Relaxed structures: AuSn2 with Ni on 3 of 8 Au sites and Pb on 8 of 16 Sn sites

The cell and atoms relaxed within their starting symmetry. The learned potential PET-MAD chose the sites of any additives.

The crystal (Au5Ni3Pb8Sn8), relaxed in r2SCAN:
24
Lattice="6.7776 0.0442 0.0005 0.0456 7.0505 -0.0423 -0.0033 -0.0653 12.3693" pbc="T T T"
Sn 4.387 1.898 0.984
Pb 5.728 5.354 0.957
Ni 3.327 4.249 1.36
Au 0.139 0.862 1.667
Sn 2.721 6.742 2.087
Sn 1.036 3.48 2.204
Sn 4.045 3.252 3.715
Sn 5.749 6.907 3.933
Ni 3.416 0.799 4.375
Au 6.534 4.362 4.585
Pb 1.046 1.735 5.01
Pb 2.451 5.481 5.139
Pb 4.346 1.537 6.706
Sn 5.829 5.163 7.142
Au 0.068 2.593 7.643
Au 3.351 6.134 7.798
Sn 0.799 0.05 8.37
Pb 2.673 3.442 8.658
Pb 5.829 3.708 10.189
Pb 4.218 0.41 10.303
Au 0.106 6.276 10.853
Ni 3.52 2.88 11.187
Pb 1.184 1.794 11.54
Sn 2.559 5.203 11.528
